Relaxed structures: Fm-3m Pd(111) on I41md NbAs(001)

9 cells of Pd(111) on 5 of NbAs(001), with [1-21] along [1-10]; the film is strained by +2.3% and −1.5% in the plane and −0.1% along its normal. The learned potential PET-MAD placed the film on the substrate, for up to three pairs of terminations. DFT then relaxed up to 6 Å on each side of the interface, with the rest of the substrate held and the rest of the film rigid, and the same atoms of each slab alone.

The interface (As20Nb20Pd54), relaxed in r2SCAN+rVV10:
94
Lattice="3.4535 3.4535 0 -10.3606 6.9071 0 0 0 38.4" pbc="T T F"
As -1.729 1.72 7.693
As -5.183 5.173 7.693
As -1.729 5.173 7.693
As -8.636 8.627 7.693
As -5.183 8.627 7.693
Nb -3.453 3.447 8.617
Nb 0 3.447 8.617
Nb -6.907 6.901 8.617
Nb -3.453 6.901 8.617
Nb -6.907 10.354 8.617
As 0.001 1.72 10.616
As -6.906 5.173 10.616
As -3.453 5.173 10.616
As 0.001 5.173 10.616
As -6.906 8.627 10.616
Nb -1.725 3.448 11.589
Nb 1.728 3.448 11.589
Nb -8.633 6.902 11.589
Nb -5.179 6.902 11.589
Nb -1.725 6.902 11.589
As -3.451 3.448 13.546
As 0 3.448 13.543
As -6.906 6.9 13.542
As -3.454 6.898 13.546
As -6.906 10.356 13.546
Nb -1.729 1.722 14.506
Nb -5.183 5.172 14.5
Nb -1.722 5.174 14.502
Nb -8.631 8.629 14.497
Nb -5.178 8.625 14.503
As 1.688 3.429 16.482
As -1.708 3.458 16.491
As -8.6 6.923 16.476
As -5.211 6.881 16.486
As -1.727 6.907 16.482
Nb -6.885 8.671 17.447
Nb -0.02 1.676 17.452
Nb -6.937 5.143 17.453
Nb -3.451 5.176 17.461
Nb 0.007 5.201 17.458
Pd -1.919 1.947 19.569
Pd 0.725 2.784 19.607
Pd 3.386 3.477 19.591
Pd -3.915 3.788 19.592
Pd -1.306 4.618 19.575
Pd -5.728 5.802 19.583
Pd -3.131 6.635 19.593
Pd -7.78 7.66 19.598
Pd -5.085 8.471 19.564
Pd 1.074 1.183 21.871
Pd -0.851 3.103 21.86
Pd 1.851 3.866 21.886
Pd -5.437 4.245 21.874
Pd -2.781 5.016 21.869
Pd -0.081 5.757 21.862
Pd -7.363 6.155 21.852
Pd -4.684 6.943 21.876
Pd -6.611 8.841 21.872
Pd -0.505 1.525 24.119
Pd 2.178 2.287 24.121
Pd -2.433 3.434 24.104
Pd 0.257 4.205 24.118
Pd -4.346 5.359 24.122
Pd -1.662 6.121 24.11
Pd -8.951 6.505 24.103
Pd -6.268 7.272 24.113
Pd -3.577 8.046 24.115
Pd -2.09 1.87 26.341
Pd 0.596 2.638 26.341
Pd 3.282 3.405 26.341
Pd -4.008 3.789 26.341
Pd -1.322 4.556 26.341
Pd -5.927 5.707 26.341
Pd -3.241 6.475 26.341
Pd -7.846 7.626 26.341
Pd -5.16 8.393 26.341
Pd 0.955 1.076 28.553
Pd -0.964 2.995 28.553
Pd 1.722 3.763 28.553
Pd -5.569 4.146 28.553
Pd -2.883 4.914 28.553
Pd -0.197 5.681 28.553
Pd -7.487 6.065 28.553
Pd -4.801 6.832 28.553
Pd -6.72 8.751 28.553
Pd -0.602 1.438 30.8
Pd 2.084 2.205 30.8
Pd -2.521 3.356 30.8
Pd 0.165 4.124 30.8
Pd -4.439 5.275 30.8
Pd -1.753 6.042 30.8
Pd -9.044 6.426 30.8
Pd -6.358 7.193 30.8
Pd -3.672 7.961 30.8

The strained slab of Fm-3m Pd(111) alone (Pd54), relaxed in r2SCAN+rVV10:
54
Lattice="3.4535 3.4535 0 -10.3606 6.9071 0 0 0 25.6" pbc="T T F"
Pd -0.041 0.062 7.231
Pd -1.961 1.98 7.231
Pd 0.728 2.747 7.231
Pd -3.88 3.898 7.23
Pd -1.193 4.663 7.23
Pd -5.797 5.818 7.232
Pd -3.109 6.583 7.231
Pd -7.717 7.734 7.23
Pd -5.029 8.502 7.23
Pd 1.068 1.171 9.478
Pd -0.851 3.09 9.477
Pd 1.836 3.858 9.478
Pd -5.456 4.242 9.478
Pd -2.77 5.007 9.477
Pd -0.085 5.775 9.477
Pd -7.374 6.16 9.477
Pd -4.687 6.927 9.478
Pd -6.607 8.845 9.476
Pd -0.505 1.518 11.694
Pd 2.181 2.285 11.694
Pd -2.424 3.436 11.693
Pd 0.262 4.204 11.694
Pd -4.342 5.355 11.694
Pd -1.656 6.122 11.693
Pd -8.948 6.506 11.694
Pd -6.261 7.273 11.694
Pd -3.575 8.041 11.694
Pd -2.073 1.868 13.911
Pd 0.613 2.636 13.911
Pd 3.299 3.403 13.911
Pd -3.992 3.787 13.911
Pd -1.306 4.554 13.911
Pd -5.911 5.705 13.911
Pd -3.225 6.473 13.911
Pd -7.829 7.624 13.911
Pd -5.143 8.392 13.911
Pd 0.971 1.074 16.123
Pd -0.948 2.993 16.123
Pd 1.738 3.761 16.123
Pd -5.553 4.144 16.123
Pd -2.866 4.912 16.123
Pd -0.18 5.679 16.123
Pd -7.471 6.063 16.123
Pd -4.785 6.83 16.123
Pd -6.704 8.749 16.123
Pd -0.586 1.436 18.37
Pd 2.1 2.203 18.37
Pd -2.504 3.354 18.37
Pd 0.182 4.122 18.37
Pd -4.423 5.273 18.37
Pd -1.737 6.04 18.37
Pd -9.028 6.424 18.37
Pd -6.342 7.191 18.37
Pd -3.656 7.959 18.37
